Relaxed crystal structures

WCoB (Pnma), relaxed in r2SCAN+rVV10:
{"group": "Pnma", "cell": {"a": 5.684, "b": 3.226, "c": 6.559}, "sites": [["W", "4c", 0.027, 0.25, 0.6748], ["Co", "4c", 0.1425, 0.25, 0.0583], ["B", "4c", 0.7707, 0.25, 0.1252]]}

WZnAl2 (I4/mmm), relaxed in r2SCAN+rVV10:
{"group": "I4/mmm", "cell": {"a": 3.755, "c": 8.222}, "sites": [["W", "2a", 0, 0, 0], ["Zn", "2b", 0, 0, 0.5], ["Al", "4d", 0, 0.5, 0.25]]}

WZnGa2 (I4/mmm), relaxed in r2SCAN+rVV10:
{"group": "I4/mmm", "cell": {"a": 3.729, "c": 8.288}, "sites": [["W", "2a", 0, 0, 0], ["Zn", "2b", 0, 0, 0.5], ["Ga", "4d", 0, 0.5, 0.25]]}

W3Zn5Al10 (P321), relaxed in r2SCAN+rVV10:
{"group": "P321", "cell": {"a": 4.892, "c": 12.979}, "sites": [["W", "1a", 0, 0, 0], ["W", "2d", "1/3", "2/3", 0.3268], ["Zn", "2d", "1/3", "2/3", -0.0067], ["Zn", "3f", 0.6214, 0, 0.5], ["Al", "2c", 0, 0, 0.3446], ["Al", "2d", "1/3", "2/3", 0.6723], ["Al", "6g", 0.3248, -0.0102, 0.1627]]}

W2CrZn3Al6 (P21/m), relaxed in r2SCAN+rVV10:
{"group": "P2_1/m", "cell": {"a": 4.871, "b": 5.318, "c": 13.409, "beta": 94.39}, "sites": [["Cr", "2e", 0.1743, 0.25, 0.0842], ["Zn", "2e", 0.1665, 0.75, 0.0807], ["Al", "4f", 0.6723, -0.0029, 0.0827], ["W", "2e", 0.509, 0.75, 0.2505], ["Zn", "2e", 0.503, 0.25, 0.2468], ["Al", "4f", 0.0078, -0.0004, 0.2493], ["W", "2e", 0.8345, 0.25, 0.416], ["Zn", "2e", 0.8377, 0.75, 0.4169], ["Al", "4f", 0.3359, 0.0004, 0.4164]]}

W4MoCrZn6Al12 (Pm), relaxed in r2SCAN+rVV10:
{"group": "Pm", "cell": {"a": 4.876, "b": 5.298, "c": 13.383, "beta": 94.78}, "sites": [["Cr", "1a", 0.166, 0, 0.0832], ["Zn", "1b", 0.1666, 0.5, 0.0832], ["Al", "2c", 0.6664, 0.2489, 0.0834], ["W", "1b", 0.5046, 0.5, 0.2497], ["Zn", "1a", 0.4963, 0, 0.2457], ["Al", "2c", 0.0039, 0.249, 0.2482], ["W", "1a", 0.8339, 0, 0.4154], ["Zn", "1b", 0.8367, 0.5, 0.4159], ["Al", "2c", 0.3349, 0.2497, 0.4159], ["W", "1b", 0.1668, 0.5, 0.5833], ["Zn", "1a", 0.1666, 0, 0.5835], ["Al", "2c", 0.6668, 0.2503, 0.5833], ["W", "1a", 0.4999, 0, 0.7514], ["Zn", "1b", 0.497, 0.5, 0.751], ["Al", "2c", -0.0013, 0.2498, 0.7508], ["Mo", "1b", 0.8287, 0.5, 0.9171], ["Zn", "1a", 0.8368, 0, 0.9209], ["Al", "2c", 0.3293, 0.2487, 0.9186]]}

W2MoZn3Al6 (P21/m), relaxed in r2SCAN+rVV10:
{"group": "P2_1/m", "cell": {"a": 4.946, "b": 5.266, "c": 13.411, "beta": 96.38}, "sites": [["Mo", "2e", 0.1589, 0.25, 0.0868], ["Al", "2e", 0.1798, 0.75, 0.0763], ["Zn", "4f", 0.6623, -0.0016, 0.0812], ["W", "2e", 0.4853, 0.75, 0.2527], ["Al", "2e", 0.504, 0.25, 0.2444], ["Al", "4f", -0.0092, -0.0013, 0.2462], ["W", "2e", 0.8266, 0.25, 0.4154], ["Zn", "2e", 0.8333, 0.75, 0.4171], ["Al", "4f", 0.3284, -0.0005, 0.4163]]}

W3MoZn4Al8 (P21/m), relaxed in r2SCAN+D4:
{"group": "P2_1/m", "cell": {"a": 4.929, "b": 5.281, "c": 18.14, "beta": 101.13}, "sites": [["Mo", "2e", 0.1778, 0.25, 0.0649], ["Al", "2e", 0.2006, 0.75, 0.0576], ["Zn", "4f", 0.6803, -0.001, 0.0608], ["W", "2e", 0.5481, 0.75, 0.1903], ["Zn", "2e", 0.5684, 0.25, 0.1831], ["Al", "4f", 0.049, -0.0007, 0.1829], ["W", "2e", 0.9339, 0.25, 0.315], ["Zn", "2e", 0.94, 0.75, 0.3095], ["Al", "4f", 0.431, 0.0001, 0.3086], ["W", "2e", 0.3145, 0.75, 0.4395], ["Al", "2e", 0.313, 0.25, 0.4352], ["Al", "4f", 0.8118, -0.0006, 0.4357]]}

VW4MnZn6Al12 (Pm), relaxed in vdW-DF-cx:
{"group": "Pm", "cell": {"a": 4.881, "b": 5.308, "c": 13.392, "beta": 94.71}, "sites": [["Mn", "1a", 0.165, 0, 0.0827], ["Zn", "1b", 0.1661, 0.5, 0.081], ["Al", "2c", 0.6697, 0.2521, 0.0818], ["W", "1b", 0.5131, 0.5, 0.251], ["Zn", "1a", 0.4992, 0, 0.2427], ["Al", "2c", 0.01, 0.2498, 0.2474], ["W", "1a", 0.8352, 0, 0.4146], ["Zn", "1b", 0.8403, 0.5, 0.4164], ["Al", "2c", 0.3376, 0.2496, 0.4157], ["W", "1b", 0.1672, 0.5, 0.5836], ["Zn", "1a", 0.1633, 0, 0.5838], ["Al", "2c", 0.6659, 0.2505, 0.5839], ["W", "1a", 0.4955, 0, 0.7508], ["Zn", "1b", 0.4966, 0.5, 0.7537], ["Al", "2c", -0.0063, 0.2508, 0.7523], ["V", "1b", 0.8221, 0.5, 0.9165], ["Zn", "1a", 0.8359, 0, 0.9211], ["Al", "2c", 0.3263, 0.2504, 0.9184]]}

VW4MnZn6Al12 (Pm), relaxed in r2SCAN+rVV10:
{"group": "Pm", "cell": {"a": 4.874, "b": 5.307, "c": 13.384, "beta": 94.59}, "sites": [["Mn", "1a", 0.1646, 0, 0.0825], ["Zn", "1b", 0.1672, 0.5, 0.0808], ["Al", "2c", 0.6698, 0.2539, 0.0818], ["W", "1b", 0.5125, 0.5, 0.2514], ["Zn", "1a", 0.5016, 0, 0.2434], ["Al", "2c", 0.0089, 0.2511, 0.2488], ["W", "1a", 0.8353, 0, 0.415], ["Zn", "1b", 0.8394, 0.5, 0.4171], ["Al", "2c", 0.3374, 0.2496, 0.4161], ["W", "1b", 0.1673, 0.5, 0.5836], ["Zn", "1a", 0.1629, 0, 0.5836], ["Al", "2c", 0.6658, 0.2504, 0.584], ["W", "1a", 0.495, 0, 0.7501], ["Zn", "1b", 0.4968, 0.5, 0.7533], ["Al", "2c", -0.0062, 0.2506, 0.752], ["V", "1b", 0.8234, 0.5, 0.9164], ["Zn", "1a", 0.8333, 0, 0.9201], ["Al", "2c", 0.3271, 0.2518, 0.9168]]}

VW6MnZn8Al16 (Pm), relaxed in r2SCAN+rVV10:
{"group": "Pm", "cell": {"a": 4.879, "b": 5.307, "c": 18.066, "beta": 99.82}, "sites": [["Mn", "1a", 0.1847, 0, 0.062], ["Zn", "1b", 0.1875, 0.5, 0.0605], ["Al", "2c", 0.6901, 0.2538, 0.0612], ["W", "1b", 0.5762, 0.5, 0.1885], ["Zn", "1a", 0.5636, 0, 0.1822], ["Al", "2c", 0.0718, 0.251, 0.1861], ["W", "1a", 0.9406, 0, 0.3111], ["Zn", "1b", 0.9461, 0.5, 0.3124], ["Al", "2c", 0.443, 0.2496, 0.3114], ["W", "1b", 0.3154, 0.5, 0.4376], ["Zn", "1a", 0.3135, 0, 0.4369], ["Al", "2c", 0.8147, 0.2502, 0.4372], ["W", "1a", 0.6867, 0, 0.5622], ["Zn", "1b", 0.6867, 0.5, 0.5629], ["Al", "2c", 0.187, 0.2499, 0.5629], ["W", "1b", 0.0595, 0.5, 0.6876], ["Zn", "1a", 0.0562, 0, 0.6885], ["Al", "2c", 0.5588, 0.2503, 0.6885], ["W", "1a", 0.4306, 0, 0.8128], ["Zn", "1b", 0.4323, 0.5, 0.8152], ["Al", "2c", 0.9295, 0.2506, 0.8144], ["V", "1b", 0.8014, 0.5, 0.9374], ["Zn", "1a", 0.8121, 0, 0.9402], ["Al", "2c", 0.3052, 0.2519, 0.9378]]}

VW6MnZn8Al16 (P2/m), relaxed in r2SCAN+rVV10:
{"group": "P2/m", "cell": {"a": 4.88, "b": 5.307, "c": 18.124, "beta": 100.49}, "sites": [["Mn", "1a", 0, 0, 0], ["Al", "1b", 0, 0.5, 0], ["Zn", "2j", 0.5, 0.2546, 0], ["W", "2n", 0.3706, 0.5, 0.127], ["Zn", "2m", 0.3704, 0, 0.1191], ["Al", "4o", 0.8677, 0.2505, 0.1244], ["W", "2m", 0.7431, 0, 0.249], ["Zn", "2n", 0.7479, 0.5, 0.2505], ["Al", "4o", 0.2446, 0.2495, 0.2492], ["W", "2n", 0.1238, 0.5, 0.3755], ["Zn", "2m", 0.1258, 0, 0.3759], ["Al", "4o", 0.6216, 0.2485, 0.3747], ["V", "1g", 0.5, 0, 0.5], ["Al", "1h", 0.5, 0.5, 0.5], ["Al", "2k", 0, 0.2469, 0.5]]}
